YMnOTe2 (C2/m)

YMnOTe2 was derived from LaMnOTe2 (C2/m; itself a constructed crystal) by replacing La by Y.

Method
Structure relaxed by PBEsol in the program VASP. Relaxed separately: the machine-learned potential PET-OMat-S.

Computing times, on virtual CPUs of a shared Intel Xeon server
Method | k-points | One run
PBEsol (VASP) | 9×9×4 | not given
PET-OMat-S | n/a | under 1 s on 1 CPU
PBEsol+DMFT (w2dynamics) | 10×10×4 | 10 min on 16 CPUs
One run is the wall time to compute the 10-atom cell from scratch, at fixed geometry with those k-points, plus any analysis of its bands, orbitals and charges, which differs between methods. DMFT's k-points and times are for primitive cells, which can have fewer atoms, and one run covers its bands and all the iterations of its loop.

The formation energy's elemental references include antiferromagnetic fcc Mn. The density of states is a broadened average over interpolated bands, and can be 20% or more from the value at the Fermi level itself. The spins were started parallel, and another order may lie lower.

Structure
data_YMnOTe2
_symmetry_space_group_name_H-M 'C2/m'
_symmetry_Int_Tables_number 12
_cell_length_a 11.693
_cell_length_b 3.846
_cell_length_c 9.255
_cell_angle_alpha 90
_cell_angle_beta 94.3
_cell_angle_gamma 90
loop_
_atom_site_label
_atom_site_fract_x
_atom_site_fract_y
_atom_site_fract_z
O1 0.3305 0 0.5514
Mn1 0 0 0
Mn2 0 0.5 0.5
Te1 0.0601 0 0.7157
Te2 0.6491 0 0.0605
Y1 0.2167 0 0.3458

Stability
At 0 K, PET-OMat-S finds no imaginary vibration in a supercell of 40 atoms.

Properties
Formation energy (eV/atom): PBEsol gives −1.478
Spin moment per atom (μB): PBEsol gives 0.79
Volume per atom (Å³): PBEsol gives 20.75, PET-OMat-S gives 22.37
Bulk modulus (GPa): PET-OMat-S gives 53
Density of states at E_F (states/eV per atom): PBEsol gives 0.37

It has no band gap in PBEsol, and the states at the Fermi level are mainly Mn d and Te p. Dynamical mean-field theory (PBEsol+DMFT in w2dynamics; U = 6.8 eV and J = 0.76 eV on Mn d; a static U of 8 eV on O p and 2 eV on Te p) describes the paramagnet at 600 K. Such results depend on U and J, and some true Mott insulators stay metals. The paramagnet is a bad metal, in which d electrons of Mn scatter too strongly to form quasiparticles, so it has no mass enhancement. It has unscreened d moments of up to 4.3 μB.